Relaxed structures: Pnma GeS(001) on Pm-3m SrZrO3(110)

2 cells of GeS(001) on 3 of SrZrO3(110), with [010] along [1-11]; the film is strained by −0.5% and −3.6% in the plane and +1.5% along its normal. The learned potential PET-MAD placed the film on the substrate, for up to three pairs of terminations. DFT then relaxed up to 6 Å on each side of the interface, with the rest of the substrate held and the rest of the film rigid, and the same atoms of each slab alone.

The interface (40 Ge, 63 O, 40 S, 21 Sr and 21 Zr atoms), relaxed in r2SCAN+rVV10:
185
Lattice="4.1398 5.8546 0 -8.2797 5.8546 0 0 0 57.6" pbc="T T F"
O -6.205 4.827 7.084
O -2.065 4.827 7.084
O 2.075 4.827 7.084
O 0.002 2.68 7.793
O -4.138 8.534 7.793
O 0.002 8.535 7.793
Sr 0.002 0.119 7.941
Sr -4.138 5.974 7.941
Sr 0.002 5.974 7.941
Zr -2.068 3.133 7.996
Zr 2.072 3.133 7.996
Zr -2.068 8.988 7.996
O -6.208 7.019 9.155
O -2.068 7.019 9.155
O 2.071 7.019 9.155
O -2.071 4.005 9.756
O 2.069 4.005 9.756
O -2.071 9.86 9.756
Zr -6.21 5.888 10.833
Zr -2.07 5.888 10.833
Zr 2.07 5.888 10.833
O -4.139 5.761 10.874
O 0 5.761 10.874
O -4.139 11.615 10.874
Sr -4.14 3.079 11.039
Sr 0 3.079 11.039
Sr -4.14 8.934 11.039
O -2.07 1.464 12.349
O -6.21 4.391 12.349
O -2.07 4.391 12.349
O 2.07 4.391 12.349
O -6.21 7.318 12.349
O -2.07 7.318 12.349
Sr 0 0 13.813
O -4.14 2.927 13.813
Zr -2.07 2.927 13.813
O 0 2.927 13.813
Zr 2.07 2.927 13.813
Sr -4.14 5.855 13.813
Sr 0 5.855 13.813
O -4.14 8.782 13.813
Zr -2.07 8.782 13.813
O -2.07 1.464 15.277
O -6.21 4.391 15.277
O -2.07 4.391 15.277
O 2.07 4.391 15.277
O -6.21 7.318 15.277
O -2.07 7.318 15.277
O 0 0 16.74
Sr -4.14 2.927 16.74
Sr 0 2.927 16.74
Zr -6.21 5.855 16.74
O -4.14 5.855 16.74
Zr -2.07 5.855 16.74
O 0 5.855 16.74
Zr 2.07 5.855 16.74
Sr -4.14 8.782 16.74
O -2.07 1.464 18.204
O -6.21 4.391 18.204
O -2.07 4.391 18.204
O 2.07 4.391 18.204
O -6.21 7.318 18.204
O -2.07 7.318 18.204
Sr 0 0 19.668
O -4.14 2.927 19.668
Zr -2.07 2.927 19.668
O 0 2.927 19.668
Zr 2.07 2.927 19.668
Sr -4.14 5.855 19.668
Sr 0 5.855 19.668
O -4.14 8.782 19.668
Zr -2.07 8.782 19.668
O -2.07 1.464 21.131
O -6.21 4.391 21.131
O -2.07 4.391 21.131
O 2.07 4.391 21.131
O -6.21 7.318 21.131
O -2.07 7.318 21.131
Sr -4.157 8.899 22.413
O -4.154 11.642 22.394
Sr -4.101 2.991 22.48
Sr -0.021 3.022 22.478
O 0.024 5.857 22.503
Zr -2.035 5.848 22.601
Zr -6.268 5.859 22.612
O -4.149 5.903 22.631
Zr 2.089 5.862 22.639
O 2.017 3.984 23.664
O -2.018 9.867 23.72
O -2.075 4.04 23.75
O -6.399 6.848 24.425
O -1.95 6.856 24.365
O 2.174 6.991 24.388
O -4.128 8.439 25.138
Sr -4.249 5.806 25.201
O 0.02 8.613 25.285
Zr -2.079 8.684 25.296
Zr 2.115 3.023 25.37
O 0.006 2.889 25.521
Zr -2.067 3.056 25.487
Sr 0.228 5.886 25.73
Sr -0.018 0.186 25.995
O 2.248 4.619 26.411
O -6.126 4.461 26.595
O -2.251 4.862 26.557
Ge -2.314 6.514 27.568
S -2.14 1.609 27.82
Ge -5.088 4.277 28.091
S -4.589 6.532 28.253
Ge -2.799 3.532 29.014
S -1.077 5.572 29.243
S -2.412 9.097 29.45
Ge -4.319 10.46 29.656
Ge 0.336 7.255 29.821
Ge 1.228 2.076 30
S -7.294 5.958 31.328
S 1.675 6.114 31.274
S -5.237 8.881 31.25
S -0.493 3.217 31.358
Ge -5.294 4.609 31.812
Ge -3.329 7.399 31.82
Ge -1.22 1.578 32.937
Ge 0.816 4.495 32.913
S -2.475 9.106 33.324
S -3.126 2.955 33.523
S -1.072 5.877 33.52
S -4.594 6.223 33.52
Ge -6.5 7.534 34.093
Ge -4.43 10.461 34.093
Ge -2.354 4.604 35.127
Ge -0.285 7.531 35.127
S -7.262 5.884 35.68
S -5.192 8.812 35.68
S -0.433 3.249 35.782
S 1.637 6.177 35.782
Ge -5.342 4.527 36.326
Ge -3.272 7.455 36.326
Ge -1.203 1.601 37.367
Ge 0.867 4.528 37.367
S -4.576 6.18 37.914
S -2.506 9.107 37.914
S -3.124 2.958 38.014
S -1.054 5.885 38.014
Ge -6.5 7.534 38.567
Ge -4.43 10.461 38.567
Ge -2.354 4.604 39.602
Ge -0.285 7.531 39.602
S -7.262 5.884 40.154
S -5.192 8.812 40.154
S -0.433 3.249 40.256
S 1.637 6.177 40.256
Ge -5.342 4.527 40.8
Ge -3.272 7.455 40.8
Ge -1.203 1.601 41.842
Ge 0.867 4.528 41.842
S -4.576 6.18 42.388
S -2.506 9.107 42.388
S -3.124 2.958 42.488
S -1.054 5.885 42.488
Ge -6.5 7.534 43.041
Ge -4.43 10.461 43.041
Ge -2.354 4.604 44.076
Ge -0.285 7.531 44.076
S -7.262 5.884 44.629
S -5.192 8.812 44.629
S -0.445 3.258 44.79
S 1.625 6.186 44.79
Ge -5.359 4.538 45.349
Ge -3.289 7.466 45.349
Ge -1.188 1.589 46.372
Ge 0.882 4.516 46.372
S -4.594 6.193 46.935
S -2.524 9.12 46.935
S -3.11 2.95 47.104
S -1.04 5.877 47.104
Ge -6.513 7.553 47.586
Ge -4.443 10.48 47.586
Ge -2.365 4.619 48.672
Ge -0.295 7.546 48.672
S -0.376 3.214 49.232
S -7.215 5.855 49.161
S 1.694 6.141 49.232
S -5.145 8.782 49.161
Ge -0.595 1.176 50.495
Ge 1.474 4.103 50.495

The strained slab of Pnma GeS(001) alone (40 Ge and 40 S atoms), relaxed in r2SCAN+rVV10:
80
Lattice="4.1398 5.8546 0 -8.2797 5.8546 0 0 0 35.84" pbc="T T F"
Ge -4.758 4.119 6.563
Ge -2.689 7.047 6.563
S -3.07 2.924 7.833
S -1 5.852 7.833
S -4.51 6.138 7.853
S -2.44 9.066 7.852
Ge -6.512 7.553 8.389
Ge -4.443 10.48 8.389
Ge -2.365 4.621 9.424
Ge -0.295 7.548 9.424
S -7.274 5.896 9.96
S -5.205 8.824 9.961
S -0.449 3.263 10.063
S 1.622 6.191 10.063
Ge -5.322 4.516 10.661
Ge -3.253 7.444 10.662
Ge -1.221 1.614 11.661
Ge 0.849 4.541 11.66
S -4.587 6.191 12.242
S -2.517 9.119 12.242
S -3.131 2.963 12.37
S -1.061 5.89 12.37
Ge -6.503 7.539 12.932
Ge -4.433 10.467 12.932
Ge -2.357 4.609 13.966
Ge -0.288 7.537 13.966
S -7.265 5.89 14.519
S -5.195 8.817 14.519
S -0.436 3.255 14.621
S 1.634 6.182 14.621
Ge -5.345 4.533 15.165
Ge -3.275 7.46 15.165
Ge -1.206 1.606 16.206
Ge 0.864 4.534 16.206
S -4.579 6.186 16.753
S -2.509 9.113 16.753
S -3.127 2.963 16.853
S -1.057 5.891 16.853
Ge -6.503 7.539 17.406
Ge -4.433 10.467 17.406
Ge -2.357 4.609 18.441
Ge -0.288 7.537 18.441
S -7.265 5.89 18.994
S -5.195 8.817 18.994
S -0.436 3.255 19.095
S 1.634 6.182 19.095
Ge -5.345 4.533 19.639
Ge -3.275 7.46 19.639
Ge -1.206 1.606 20.68
Ge 0.864 4.534 20.68
S -4.579 6.186 21.227
S -2.509 9.113 21.227
S -3.127 2.963 21.327
S -1.057 5.891 21.327
Ge -6.503 7.539 21.88
Ge -4.433 10.467 21.88
Ge -2.357 4.609 22.915
Ge -0.288 7.537 22.915
S -7.265 5.89 23.468
S -5.195 8.817 23.468
S -0.448 3.264 23.629
S 1.622 6.191 23.629
Ge -5.361 4.544 24.188
Ge -3.291 7.472 24.188
Ge -1.191 1.595 25.211
Ge 0.879 4.522 25.211
S -4.597 6.199 25.774
S -2.527 9.126 25.774
S -3.113 2.955 25.944
S -1.043 5.883 25.944
Ge -6.516 7.559 26.425
Ge -4.446 10.486 26.425
Ge -2.368 4.625 27.511
Ge -0.298 7.552 27.511
S -7.218 5.861 28
S -5.148 8.788 28
S -0.379 3.22 28.071
S 1.691 6.147 28.071
Ge -0.598 1.182 29.335
Ge 1.472 4.109 29.335
